Relaxed structures from a DFT study of S substituting for Ni at the metastable form of the coincidence interface of Si-terminated NiSi2(111) with O-terminated α-quartz SiO2(0001)

They can include metastable forms and reference structures, such as a clean host or a free molecule. Learned potentials proposed many of the starting structures, and made any amorphous part.

A periodic cell (Ni37O48Si94), relaxed in r2SCAN with the first 33 atoms held:
179
Lattice="9.52 3.2978 0 -7.616 6.5957 0 -0.1649 -0.3403 27.5244" pbc="T T T"
Si -4.725 6.438 22.574
Si 0.007 7.894 22.567
Si -1.216 3.281 22.749
Si 3.422 4.505 22.912
O 3.299 1.285 23.177
O 0.062 6.481 23.345
O -1.65 4.631 23.546
O 7.673 2.518 23.643
O -0.281 2.346 23.702
O 2.869 5.795 23.733
O -5.008 5.403 23.787
O 3.897 3.492 24.135
Si -0.904 5.771 24.498
Si 3.814 1.872 24.638
Si 0.181 2.374 25.287
Si 2.185 5.782 25.254
Si 0.182 8.958 25.283
Si -5.48 5.61 25.359
Si 5.989 5.664 25.499
Ni -1.783 7.681 25.869
Ni 2.107 1.283 26.104
Ni 4.049 4.513 26.11
Ni 0.314 4.602 26.08
Ni -1.708 1.211 26.214
Ni 2.094 7.889 26.163
Ni -3.618 4.494 26.277
Si 0.221 0.179 26.719
Si 5.904 3.304 26.705
Si 3.986 6.716 26.737
Si 2.149 3.438 26.804
Si -1.619 3.474 26.782
Si -3.626 6.698 26.785
Si 0.19 6.78 26.765
Si -1.523 8.123 0.691
Si 2.327 1.586 0.83
Si 4.233 4.808 0.816
Si 0.451 4.874 0.819
Si -1.482 1.568 0.896
Si -3.342 4.9 0.936
Si 2.315 8.17 0.867
Ni 6.144 3.707 1.619
Ni 4.248 7.029 1.605
Ni 0.399 7.071 1.649
Ni 0.427 0.48 1.666
Ni -1.437 3.764 1.686
Ni 2.347 3.768 1.694
Ni -3.387 7.092 1.695
Si 0.456 2.665 2.411
Si 4.242 2.669 2.431
Si 6.156 5.93 2.362
Si -5.288 5.951 2.374
Si -1.474 5.974 2.409
Si 2.321 5.973 2.374
Si 0.437 9.251 2.394
Si 6.171 3.729 3.942
Si 4.256 7.043 3.933
Si 0.452 0.465 3.973
Si -1.44 3.752 3.979
Si 2.376 3.763 3.981
Si -3.357 7.077 3.985
Si 0.429 7.05 3.953
Ni -5.262 5.946 4.717
Ni 6.161 5.927 4.697
Ni 2.345 5.97 4.719
Ni 0.483 2.666 4.75
Ni 4.278 2.676 4.795
Ni -1.468 5.947 4.756
Ni 0.468 9.234 4.751
Si 2.377 1.547 5.525
Si -1.434 1.555 5.462
Si -3.367 4.828 5.498
Si 0.456 4.867 5.512
Si 4.249 4.876 5.525
Si -1.438 8.143 5.53
Si 2.377 8.144 5.537
Si 6.18 5.92 7.043
Si 0.515 2.66 7.08
Si 4.298 2.666 7.127
Si -5.226 5.942 7.076
Si -1.452 5.952 7.089
Si 2.363 5.961 7.072
Si 0.501 9.211 7.095
Ni -1.389 1.541 7.735
Ni 2.412 1.545 7.84
Ni -3.354 4.804 7.808
Ni 0.461 4.876 7.825
Ni 4.253 4.887 7.846
Ni -1.416 8.127 7.847
Ni 2.424 8.127 7.872
Si -1.427 3.727 8.549
Si 6.198 3.761 8.517
Si 0.516 0.446 8.615
Si 2.376 3.75 8.627
Si -3.313 7.013 8.636
Si 0.488 7.081 8.677
Si 4.3 7.02 8.76
Si -1.33 1.502 10.082
Si -3.327 4.787 10.194
Si 0.433 4.915 10.2
Si 2.541 1.605 10.321
Si 4.244 4.797 10.329
Si 2.466 8.126 10.287
Si -1.453 8.188 10.37
Ni 6.29 3.826 10.695
Ni -1.432 3.689 10.783
Ni 0.569 0.441 10.864
Ni 2.251 3.839 10.867
Ni -3.259 6.894 10.88
Ni 0.552 7.131 10.937
Ni 4.368 7.054 11.151
Ni 4.279 2.663 11.501
Si 0.508 2.62 11.588
Si 6.24 5.845 11.728
Si -5.176 5.998 11.695
Si -1.314 5.958 11.674
Si 8.067 2.763 11.758
Si 2.361 5.901 11.833
Ni 5.684 3.854 12.985
Si -1.279 3.023 13.057
Si 3.837 6.887 13.419
Si 3.804 2.71 13.678
Si 8.054 4.092 13.768
Si -0.904 5.158 13.853
O 2.887 7.938 14.234
O 2.394 3.171 14.437
O 0.589 5.15 14.541
O 4.933 6.374 14.555
O 4.293 1.493 14.669
O 6.639 4.249 14.706
O -0.289 0.308 14.783
O -1.937 5.835 14.889
Si 1.388 4.008 15.398
Si 2.466 8.973 15.403
Si 5.886 5.471 15.527
Si -2.396 7.197 15.627
O 0.249 3.08 16.133
O -5.701 6.209 16.094
O -1.093 8.037 16.085
O -2.444 3.044 16.203
O 2.289 4.778 16.501
O 1.524 8.279 16.51
O 4.956 4.723 16.6
O -3.226 6.695 16.913
Si -1.073 3.076 17.102
Si 0.077 8.104 17.204
Si -4.695 6.203 17.356
Si 3.584 4.596 17.455
O -1.026 4.393 18.021
O -4.598 4.716 17.997
O 0.163 6.722 18.002
O -1.109 1.791 18.073
O 3.535 3.124 18.11
O 7.349 2.714 18.222
O 2.403 0.689 18.434
O 3.605 5.761 18.563
Si -0.411 5.566 18.947
Si 7.848 3.975 19.104
Si 2.998 2.009 19.156
Si 4.223 7.127 19.165
O 0.851 5.062 19.84
O -1.618 6.141 19.838
O 3.029 8.015 19.76
O 1.738 2.596 19.965
O 6.605 4.493 20.014
O -0.453 0.247 20.061
O 4.254 1.592 20.079
O -4.22 3.436 20.308
Si 1.123 3.804 20.831
Si -2.446 7.089 20.839
Si 2.316 9.006 20.807
Si 5.888 5.453 21.115
O -0.347 3.484 21.406
O -3.44 6.08 21.647
O 1.305 8.056 21.636
O -6.082 6.467 21.691
O -1.389 7.934 21.736
O 4.654 4.745 21.899
O 2.157 4.032 22.039
O -2.582 2.575 22.262

A slab (Ni36O48SSi94, net moment 3.8 μB), relaxed in r2SCAN with the first 33 atoms held:
179
Lattice="9.52 3.2978 0 -7.616 6.5957 0 0 0 39.92" pbc="T T F"
Si -4.725 6.438 15.118
Si 0.007 7.894 15.111
Si -1.216 3.281 15.294
Si 3.422 4.505 15.457
O 3.299 1.285 15.722
O 0.062 6.481 15.89
O -1.65 4.631 16.091
O -0.281 2.346 16.247
O 0.057 9.114 16.187
O -5.008 5.403 16.331
O 2.869 5.795 16.277
O 3.897 3.492 16.68
Si -0.904 5.771 17.042
Si 3.814 1.872 17.183
Si 0.181 2.374 17.831
Si 2.185 5.782 17.799
Si 0.182 8.958 17.827
Si -5.48 5.61 17.904
Si 5.989 5.664 18.043
Ni -1.783 7.681 18.413
Ni 2.107 1.283 18.648
Ni 0.314 4.602 18.624
Ni 4.049 4.513 18.654
Ni 2.094 7.889 18.708
Ni -3.618 4.494 18.822
Ni 7.812 4.509 18.758
Si 5.904 3.304 19.25
Si 0.221 0.179 19.264
Si 2.149 3.438 19.348
Si -1.619 3.474 19.327
Si -3.626 6.698 19.329
Si 3.986 6.716 19.282
Si 0.19 6.78 19.31
O 2.364 9.021 6.497
O -2.157 7.376 6.636
O 0.923 4.12 6.863
O 5.604 5.745 6.886
O 2.719 2.308 7.581
O 7.405 3.975 7.667
O -0.723 0.843 8.047
Si 1.934 9.234 8.04
O 4.073 2.456 8.07
Si 1.761 3.574 8.131
Si -2.752 7.576 8.123
Si 6.478 5.286 8.165
O -3.746 6.404 8.602
O 0.893 8.162 8.636
O -2.022 3.09 8.764
O 2.734 4.647 8.854
O -6.347 6.037 9.068
O 0.669 3.004 9.189
O 5.407 4.818 9.293
O -1.659 7.825 9.291
Si -4.889 6.228 9.722
Si -0.811 3.177 9.826
Si -0.179 8.155 9.833
Si 3.929 4.667 9.938
O -0.832 4.64 10.506
O 7.41 2.967 10.632
O -4.493 4.937 10.626
O 2.664 0.952 10.652
O 3.829 3.349 10.871
O 3.706 5.947 10.899
O 0.283 7.016 10.88
O -1.075 2.082 10.984
Si 3.141 2.119 11.642
Si -0.282 5.692 11.583
Si 7.877 4.065 11.709
Si 4.315 7.218 11.66
O 3.1 8.009 12.356
O 1.823 2.607 12.46
O 0.938 5.092 12.477
O -1.551 6.089 12.5
O 4.266 1.531 12.644
O 9.077 3.499 12.621
O 6.613 4.416 12.674
O 5.364 6.725 12.806
Si 1.166 3.763 13.372
Si -2.432 7.059 13.414
Si 2.332 8.98 13.363
Si 5.894 5.465 13.666
O -0.31 3.441 13.963
O -3.429 6.056 14.234
O 1.32 8.034 14.207
O -6.095 6.473 14.27
O -1.409 7.942 14.332
O 4.644 4.796 14.466
O 2.167 3.958 14.629
O -2.6 2.6 14.844
Si -1.711 7.782 20.76
Si 2.133 1.243 20.898
Si 0.259 4.536 20.887
Si 4.041 4.47 20.885
Si 2.124 7.829 20.936
Si -3.533 4.55 21.002
Si 7.846 4.531 20.964
Ni 0.227 0.139 21.731
Ni 5.947 3.372 21.677
Ni -3.587 6.743 21.739
Ni 0.202 6.736 21.714
Ni 4.054 6.693 21.674
Ni -1.633 3.429 21.756
Ni 2.143 3.431 21.758
Si -5.486 5.616 22.431
Si 2.121 5.638 22.425
Si 5.959 5.594 22.418
Si 0.253 2.324 22.473
Si 4.038 2.323 22.458
Si -1.676 5.641 22.461
Si 0.232 8.918 22.454
Si 0.225 0.134 24.041
Si -1.657 3.43 24.046
Si 2.143 3.43 24.043
Si 5.944 3.403 23.995
Si -3.58 6.734 24.027
Si 0.214 6.73 24.019
Si 4.045 6.718 23.999
Ni 5.948 5.603 24.749
Ni 0.249 2.327 24.82
Ni 4.043 2.328 24.797
Ni -5.481 5.621 24.775
Ni -1.689 5.638 24.805
Ni 2.131 5.648 24.766
Ni 0.228 8.919 24.81
Si -3.582 4.504 25.546
Si 0.227 4.542 25.542
Si 4.034 4.526 25.532
Si 2.152 1.22 25.582
Si 7.852 4.527 25.561
Si -1.682 7.829 25.59
Si 2.141 7.83 25.571
Si 4.037 2.308 27.134
Si -5.464 5.616 27.128
Si -1.702 5.645 27.136
Si 2.13 5.639 27.11
Si 5.941 5.59 27.103
Si 0.242 2.335 27.15
Si 0.231 8.919 27.153
Ni -3.581 4.478 27.847
Ni 4.015 4.495 27.816
Ni 0.206 4.566 27.829
Ni 2.153 1.219 27.904
Ni 7.857 4.523 27.861
Ni -1.696 7.84 27.918
Ni 2.158 7.829 27.883
Si 0.255 0.133 28.695
Si -1.671 3.419 28.689
Si 2.099 3.441 28.672
Si 5.937 3.454 28.714
Si -3.574 6.654 28.702
Si 4.051 6.659 28.694
Si 0.226 6.772 28.668
Si 4.019 4.364 30.201
Si 7.961 4.505 30.238
Si 0.198 4.681 30.177
Si 2.301 1.284 30.319
Si -3.542 4.358 30.284
Si 2.216 7.821 30.255
Si -1.791 7.875 30.347
Ni 1.99 3.577 30.923
Ni -3.556 6.494 30.938
Ni 4.072 6.495 30.943
Ni 0.232 6.885 30.924
Ni -1.519 3.387 30.963
Ni 6.08 3.514 30.97
Ni -7.204 6.713 30.953
Ni 4.015 2.323 31.396
Si -1.607 5.674 31.737
Si 0.343 2.259 31.815
Si -5.409 5.456 31.789
Si 0.344 9.013 31.773
Si 1.961 5.728 31.96
Si 5.269 5.36 32.651
Si -1.965 2.232 33.039
S 5.086 3.256 33.068
Si -0.802 4.17 33.306
Si 3.612 6.918 33.305
Si -0.327 0.412 33.393
Si 1.62 3.706 33.37

A slab (Ni36O48SSi94, net moment 3.8 μB), relaxed in r2SCAN with the first 33 atoms held:
179
Lattice="9.52 3.2978 0 -7.616 6.5957 0 0 0 39.92" pbc="T T F"
Si -4.725 6.438 15.118
Si 0.007 7.894 15.111
Si -1.216 3.281 15.294
Si 3.422 4.505 15.457
O 3.299 1.285 15.722
O 0.062 6.481 15.89
O -1.65 4.631 16.091
O -0.281 2.346 16.247
O 0.057 9.114 16.187
O -5.008 5.403 16.331
O 2.869 5.795 16.277
O 3.897 3.492 16.68
Si -0.904 5.771 17.042
Si 3.814 1.872 17.183
Si 0.181 2.374 17.831
Si 2.185 5.782 17.799
Si 0.182 8.958 17.827
Si -5.48 5.61 17.904
Si 5.989 5.664 18.043
Ni -1.783 7.681 18.413
Ni 2.107 1.283 18.648
Ni 0.314 4.602 18.624
Ni 4.049 4.513 18.654
Ni 2.094 7.889 18.708
Ni -3.618 4.494 18.822
Ni 7.812 4.509 18.758
Si 5.904 3.304 19.25
Si 0.221 0.179 19.264
Si 2.149 3.438 19.348
Si -1.619 3.474 19.327
Si -3.626 6.698 19.329
Si 3.986 6.716 19.282
Si 0.19 6.78 19.31
O 2.369 9.025 6.499
O -2.161 7.372 6.633
O 0.919 4.118 6.866
O 5.606 5.747 6.883
O 2.715 2.305 7.581
O 7.407 3.978 7.663
O -0.723 0.845 8.048
Si 1.934 9.236 8.041
O 4.071 2.454 8.067
Si 1.758 3.572 8.133
Si -2.755 7.573 8.121
Si 6.479 5.287 8.162
O -3.749 6.403 8.602
O 0.891 8.164 8.632
O -2.022 3.091 8.764
O 2.733 4.645 8.853
O -6.349 6.037 9.073
O 0.669 3.002 9.193
O 5.406 4.817 9.288
O -1.66 7.822 9.287
Si -4.889 6.228 9.724
Si -0.812 3.176 9.828
Si -0.181 8.154 9.83
Si 3.93 4.665 9.935
O -0.832 4.638 10.509
O 7.407 2.966 10.629
O -4.493 4.937 10.628
O 2.665 0.952 10.654
O 3.832 3.348 10.869
O 3.708 5.945 10.897
O 0.284 7.015 10.874
O -1.08 2.08 10.985
Si 3.14 2.121 11.643
Si -0.283 5.694 11.583
Si 7.878 4.06 11.707
Si 4.319 7.214 11.66
O 3.107 8 12.365
O 1.821 2.612 12.456
O 0.936 5.097 12.481
O -1.555 6.095 12.495
O 4.262 1.535 12.649
O 9.084 3.493 12.611
O 6.618 4.406 12.681
O 5.373 6.717 12.8
Si 1.165 3.766 13.372
Si -2.433 7.061 13.414
Si 2.335 8.977 13.363
Si 5.897 5.46 13.666
O -0.311 3.441 13.963
O -3.429 6.056 14.233
O 1.319 8.035 14.207
O -6.096 6.474 14.271
O -1.41 7.941 14.334
O 4.644 4.796 14.465
O 2.167 3.958 14.629
O -2.599 2.598 14.846
Si -1.711 7.781 20.762
Si 2.132 1.241 20.897
Si 0.256 4.534 20.887
Si 4.036 4.472 20.884
Si 2.122 7.828 20.935
Si -3.536 4.547 21.003
Si 7.842 4.527 20.964
Ni 0.226 0.137 21.732
Ni 5.938 3.374 21.678
Ni -3.587 6.742 21.739
Ni 0.203 6.734 21.717
Ni 4.048 6.692 21.679
Ni -1.636 3.424 21.756
Ni 2.141 3.429 21.757
Si -5.486 5.615 22.432
Si 2.119 5.633 22.431
Si 5.955 5.594 22.423
Si 0.226 8.919 22.445
Si 0.252 2.322 22.475
Si 4.034 2.321 22.463
Si -1.677 5.638 22.459
Si 0.226 0.131 24.039
Si -1.661 3.424 24.045
Si 2.14 3.426 24.043
Si 5.931 3.406 23.996
Si -3.578 6.731 24.027
Si 0.214 6.73 24.02
Si 4.035 6.715 24.003
Ni 0.25 2.323 24.821
Ni 4.034 2.321 24.81
Ni -5.475 5.617 24.779
Ni -1.686 5.63 24.797
Ni 2.122 5.636 24.78
Ni 5.938 5.606 24.757
Ni 0.217 8.926 24.793
Si 4.028 4.522 25.544
Si 2.13 7.832 25.541
Si 2.143 1.214 25.592
Si -3.576 4.507 25.554
Si 0.219 4.533 25.558
Si 7.848 4.53 25.556
Si -1.682 7.824 25.577
Si 4.027 2.308 27.145
Si -5.465 5.616 27.131
Si -1.692 5.643 27.129
Si 2.115 5.632 27.122
Si 5.932 5.602 27.105
Si 0.216 8.933 27.135
Si 0.242 2.334 27.15
Ni 4.014 4.498 27.843
Ni 2.134 7.839 27.83
Ni 2.141 1.211 27.927
Ni -3.563 4.493 27.869
Ni 7.85 4.541 27.855
Ni 0.198 4.553 27.858
Ni -1.692 7.838 27.891
Si 4.027 6.695 28.617
Si 0.227 0.125 28.699
Si -1.662 3.421 28.722
Si 2.097 3.434 28.669
Si 5.938 3.454 28.688
Si -3.571 6.689 28.712
Si 0.229 6.77 28.677
Si 7.934 4.508 30.218
Si 0.198 4.649 30.22
Si 2.181 7.853 30.208
Si -3.538 4.415 30.265
Si 4.005 4.407 30.265
Si -1.747 7.886 30.301
Si 2.324 1.247 30.36
Ni 4.024 6.623 30.819
Ni 2.015 3.495 30.913
Ni 6.041 3.578 30.931
Ni 0.265 6.86 30.941
Ni 0.346 0.128 30.955
Ni -1.583 3.392 31.045
Ni -3.537 6.515 30.97
Ni 4.081 2.324 31.545
Si 0.302 2.251 31.831
Si -5.463 5.52 31.829
Si -1.575 5.708 31.804
Si 2.094 5.721 31.899
Si 5.854 5.697 31.865
Si 0.105 8.883 32.03
S 5.72 2.649 32.991
Si 3.973 6.796 33.206
Si -1.784 2.233 33.296
Si 1.8 3.7 33.299
Si -0.621 4.196 33.319
Si -0.218 0.29 33.362

A slab (Ni37O48Si94, net moment 3.8 μB), relaxed in r2SCAN with the first 33 atoms held:
179
Lattice="9.52 3.2978 0 -7.616 6.5957 0 0 0 39.92" pbc="T T F"
Si -4.725 6.438 15.118
Si 0.007 7.894 15.111
Si -1.216 3.281 15.294
Si 3.422 4.505 15.457
O 3.299 1.285 15.722
O 0.062 6.481 15.89
O -1.65 4.631 16.091
O -0.281 2.346 16.247
O 0.057 9.114 16.187
O -5.008 5.403 16.331
O 2.869 5.795 16.277
O 3.897 3.492 16.68
Si -0.904 5.771 17.042
Si 3.814 1.872 17.183
Si 0.181 2.374 17.831
Si 2.185 5.782 17.799
Si 0.182 8.958 17.827
Si -5.48 5.61 17.904
Si 5.989 5.664 18.043
Ni -1.783 7.681 18.413
Ni 2.107 1.283 18.648
Ni 0.314 4.602 18.624
Ni 4.049 4.513 18.654
Ni 2.094 7.889 18.708
Ni -3.618 4.494 18.822
Ni 7.812 4.509 18.758
Si 5.904 3.304 19.25
Si 0.221 0.179 19.264
Si 2.149 3.438 19.348
Si -1.619 3.474 19.327
Si -3.626 6.698 19.329
Si 3.986 6.716 19.282
Si 0.19 6.78 19.31
O 2.371 9.024 6.5
O -2.159 7.374 6.635
O 0.92 4.12 6.866
O 5.605 5.749 6.885
O 2.716 2.306 7.58
O 7.405 3.978 7.664
O -0.724 0.845 8.047
Si 1.933 9.235 8.041
O 4.071 2.454 8.067
Si 1.759 3.573 8.132
Si -2.755 7.574 8.123
Si 6.478 5.288 8.164
O -3.751 6.403 8.601
O 0.889 8.164 8.632
O -2.022 3.091 8.764
O 2.733 4.646 8.853
O -6.351 6.036 9.074
O 0.67 3.002 9.192
O 5.406 4.819 9.29
O -1.661 7.821 9.29
Si -4.891 6.228 9.724
Si -0.811 3.176 9.827
Si -0.181 8.155 9.831
Si 3.93 4.666 9.936
O -0.831 4.638 10.509
O 7.407 2.966 10.63
O -4.493 4.936 10.627
O 2.664 0.951 10.655
O 3.831 3.347 10.869
O 3.707 5.945 10.899
O 0.284 7.015 10.876
O -1.078 2.08 10.984
Si 3.14 2.12 11.643
Si -0.283 5.694 11.583
Si 7.877 4.061 11.708
Si 4.318 7.215 11.661
O 3.105 8.003 12.362
O 1.821 2.611 12.457
O 0.936 5.097 12.482
O -1.554 6.094 12.496
O 4.263 1.534 12.649
O 9.081 3.495 12.614
O 6.616 4.41 12.678
O 5.37 6.721 12.802
Si 1.165 3.766 13.372
Si -2.433 7.061 13.414
Si 2.333 8.978 13.363
Si 5.896 5.462 13.666
O -0.311 3.441 13.963
O -3.429 6.056 14.233
O 1.32 8.035 14.207
O -6.095 6.474 14.27
O -1.41 7.942 14.333
O 4.643 4.797 14.465
O 2.167 3.958 14.63
O -2.599 2.599 14.845
Si -1.712 7.781 20.761
Si 2.133 1.242 20.897
Si 0.257 4.535 20.888
Si 4.039 4.471 20.884
Si 2.123 7.828 20.936
Si -3.538 4.548 21.003
Si 7.843 4.527 20.963
Ni 0.227 0.137 21.731
Ni 5.941 3.372 21.677
Ni -3.588 6.743 21.741
Ni 0.203 6.736 21.716
Ni 4.049 6.691 21.68
Ni -1.637 3.425 21.753
Ni 2.144 3.432 21.756
Si -5.487 5.615 22.433
Si 2.118 5.635 22.434
Si 5.955 5.593 22.422
Si 0.229 8.92 22.449
Si 0.253 2.325 22.467
Si 4.036 2.323 22.463
Si -1.677 5.638 22.457
Si 0.228 0.132 24.039
Si -1.661 3.425 24.041
Si 2.145 3.431 24.042
Si 5.934 3.405 23.996
Si -3.578 6.731 24.029
Si 0.211 6.736 24.021
Si 4.034 6.714 24.006
Ni 0.254 2.329 24.804
Ni 4.04 2.322 24.81
Ni -5.478 5.616 24.78
Ni -1.683 5.63 24.794
Ni 2.117 5.643 24.784
Ni 5.938 5.602 24.756
Ni 0.22 8.93 24.802
Si -3.575 4.505 25.548
Si 4.023 4.522 25.541
Si 2.146 1.218 25.584
Si 0.218 4.53 25.56
Si 7.858 4.537 25.554
Si -1.68 7.822 25.579
Si 2.132 7.835 25.556
Si 0.26 2.338 27.135
Si -5.462 5.616 27.133
Si -1.693 5.639 27.126
Si 2.112 5.637 27.128
Si 5.935 5.594 27.102
Si 0.224 8.937 27.144
Si 4.034 2.306 27.152
Ni 4.003 4.497 27.833
Ni 7.878 4.557 27.85
Ni 2.15 1.208 27.91
Ni -3.561 4.487 27.854
Ni 0.196 4.545 27.86
Ni -1.683 7.826 27.895
Ni 2.139 7.848 27.854
Si 5.944 3.452 28.647
Si 4.033 6.686 28.617
Si 0.253 0.141 28.713
Si -1.675 3.428 28.742
Si 2.096 3.422 28.695
Si -3.566 6.679 28.715
Si 0.229 6.756 28.666
Si 7.937 4.527 30.206
Si 0.154 4.617 30.22
Si 2.178 7.833 30.224
Si 2.27 1.226 30.347
Si -3.574 4.391 30.259
Si 3.983 4.375 30.264
Si -1.763 7.868 30.354
Ni 4.022 6.584 30.827
Ni 6.047 3.527 30.862
Ni 0.259 6.823 30.912
Ni 1.947 3.487 30.954
Ni -3.559 6.489 30.964
Ni -7.29 6.7 30.994
Ni -1.652 3.393 31.101
Ni 4.03 2.317 31.262
Si 0.223 8.952 31.743
Si -5.447 5.481 31.819
Si -1.605 5.727 31.8
Si 0.259 2.259 31.904
Si 2.079 5.699 31.874
Si 5.796 5.546 31.968
Ni 6.832 3.801 33.148
Si 3.929 6.766 33.202
Si 1.79 3.724 33.343
Si -0.305 0.325 33.397
Si -1.773 2.427 33.406
Si -0.572 4.343 33.365

A slab (Ni36O48SSi94, net moment 3.8 μB), relaxed in r2SCAN with the first 33 atoms held:
179
Lattice="9.52 3.2978 0 -7.616 6.5957 0 0 0 39.92" pbc="T T F"
Si -4.725 6.438 15.118
Si 0.007 7.894 15.111
Si -1.216 3.281 15.294
Si 3.422 4.505 15.457
O 3.299 1.285 15.722
O 0.062 6.481 15.89
O -1.65 4.631 16.091
O -0.281 2.346 16.247
O 0.057 9.114 16.187
O -5.008 5.403 16.331
O 2.869 5.795 16.277
O 3.897 3.492 16.68
Si -0.904 5.771 17.042
Si 3.814 1.872 17.183
Si 0.181 2.374 17.831
Si 2.185 5.782 17.799
Si 0.182 8.958 17.827
Si -5.48 5.61 17.904
Si 5.989 5.664 18.043
Ni -1.783 7.681 18.413
Ni 2.107 1.283 18.648
Ni 0.314 4.602 18.624
Ni 4.049 4.513 18.654
Ni 2.094 7.889 18.708
Ni -3.618 4.494 18.822
Ni 7.812 4.509 18.758
Si 5.904 3.304 19.25
Si 0.221 0.179 19.264
Si 2.149 3.438 19.348
Si -1.619 3.474 19.327
Si -3.626 6.698 19.329
Si 3.986 6.716 19.282
Si 0.19 6.78 19.31
O 2.367 9.023 6.498
O -2.161 7.374 6.633
O 0.922 4.119 6.864
O 5.606 5.746 6.884
O 2.717 2.307 7.58
O 7.407 3.977 7.664
O -0.722 0.845 8.049
Si 1.934 9.235 8.041
O 4.072 2.455 8.069
Si 1.76 3.574 8.132
Si -2.754 7.574 8.122
Si 6.479 5.287 8.163
O -3.747 6.403 8.602
O 0.892 8.163 8.634
O -2.021 3.091 8.764
O 2.734 4.646 8.853
O -6.348 6.037 9.071
O 0.669 3.004 9.191
O 5.407 4.818 9.29
O -1.659 7.823 9.288
Si -4.889 6.228 9.723
Si -0.811 3.177 9.827
Si -0.18 8.155 9.831
Si 3.93 4.666 9.936
O -0.832 4.639 10.508
O 7.409 2.966 10.63
O -4.493 4.937 10.627
O 2.665 0.952 10.653
O 3.831 3.349 10.87
O 3.707 5.946 10.898
O 0.284 7.015 10.877
O -1.077 2.081 10.984
Si 3.141 2.12 11.643
Si -0.283 5.693 11.583
Si 7.877 4.062 11.708
Si 4.318 7.216 11.66
O 3.104 8.004 12.361
O 1.822 2.61 12.458
O 0.937 5.095 12.48
O -1.553 6.092 12.498
O 4.264 1.533 12.647
O 9.081 3.496 12.615
O 6.615 4.411 12.677
O 5.369 6.721 12.802
Si 1.166 3.765 13.372
Si -2.433 7.06 13.414
Si 2.333 8.978 13.363
Si 5.896 5.462 13.666
O -0.31 3.441 13.963
O -3.429 6.056 14.233
O 1.32 8.035 14.207
O -6.096 6.474 14.271
O -1.41 7.942 14.333
O 4.643 4.796 14.465
O 2.167 3.958 14.629
O -2.599 2.599 14.844
Si -1.709 7.781 20.761
Si 2.136 1.245 20.898
Si 0.258 4.539 20.887
Si 4.04 4.472 20.883
Si 2.128 7.829 20.936
Si 7.845 4.532 20.962
Si -3.539 4.552 21.004
Ni 0.23 0.141 21.728
Ni -1.638 3.429 21.749
Ni 5.944 3.374 21.669
Ni -3.587 6.745 21.749
Ni 0.208 6.74 21.718
Ni 4.051 6.689 21.684
Ni 2.144 3.435 21.757
Si -5.488 5.614 22.433
Si 2.12 5.636 22.443
Si 5.959 5.591 22.425
Si 0.231 8.924 22.448
Si 0.251 2.33 22.465
Si 4.04 2.329 22.465
Si -1.671 5.64 22.458
Si 0.229 0.136 24.035
Si -1.663 3.427 24.037
Si 2.143 3.434 24.043
Si 5.937 3.405 23.987
Si -3.575 6.732 24.037
Si 0.22 6.738 24.022
Si 4.035 6.71 24.011
Ni 0.243 2.335 24.802
Ni 4.043 2.331 24.812
Ni -5.484 5.613 24.781
Ni -1.671 5.629 24.796
Ni 2.118 5.639 24.803
Ni 5.941 5.592 24.763
Ni 0.223 8.938 24.799
Si -3.571 4.503 25.53
Si 2.138 1.223 25.562
Si 0.221 4.527 25.581
Si 4.024 4.526 25.563
Si 7.86 4.538 25.571
Si -1.673 7.825 25.57
Si 2.124 7.835 25.563
Si 0.254 2.343 27.133
Si 4.041 2.333 27.141
Si -5.473 5.619 27.129
Si -1.669 5.639 27.124
Si 2.114 5.642 27.15
Si 5.939 5.596 27.107
Si 0.224 8.952 27.14
Ni -3.549 4.49 27.823
Ni 2.148 1.228 27.864
Ni 0.212 4.535 27.906
Ni 4.006 4.518 27.878
Ni 7.88 4.56 27.889
Ni -1.673 7.834 27.882
Ni 2.117 7.857 27.871
Si 5.94 3.451 28.636
Si -3.573 6.692 28.637
Si 4.035 6.725 28.612
Si 0.271 0.149 28.725
Si 2.118 3.414 28.714
Si 0.218 6.752 28.697
Si -1.677 3.43 28.761
Si -3.559 4.433 30.207
Si 2.101 7.838 30.245
Si 2.253 1.286 30.286
Si 3.991 4.425 30.339
Si 7.941 4.519 30.253
Si 0.177 4.588 30.268
Si -1.746 7.897 30.319
Ni 4.033 6.736 30.811
Ni 6.018 3.522 30.851
Ni -3.551 6.547 30.86
Ni 2 3.503 30.978
Ni -7.244 6.721 31.007
Ni 0.197 6.788 30.96
Ni -1.689 3.411 31.122
Ni 4.059 2.279 31.574
Si 2.125 5.697 31.793
Si 0.207 8.971 31.773
Si 0.25 2.277 31.89
Si 5.753 5.577 31.884
Si -1.612 5.703 31.912
Si -5.481 5.505 31.953
Si -3.615 6.561 33.173
Si 3.876 6.64 33.204
Si -1.88 2.162 33.337
Si 9.185 3.51 33.377
Si -0.629 4.061 33.379
S 3.446 1.944 33.602
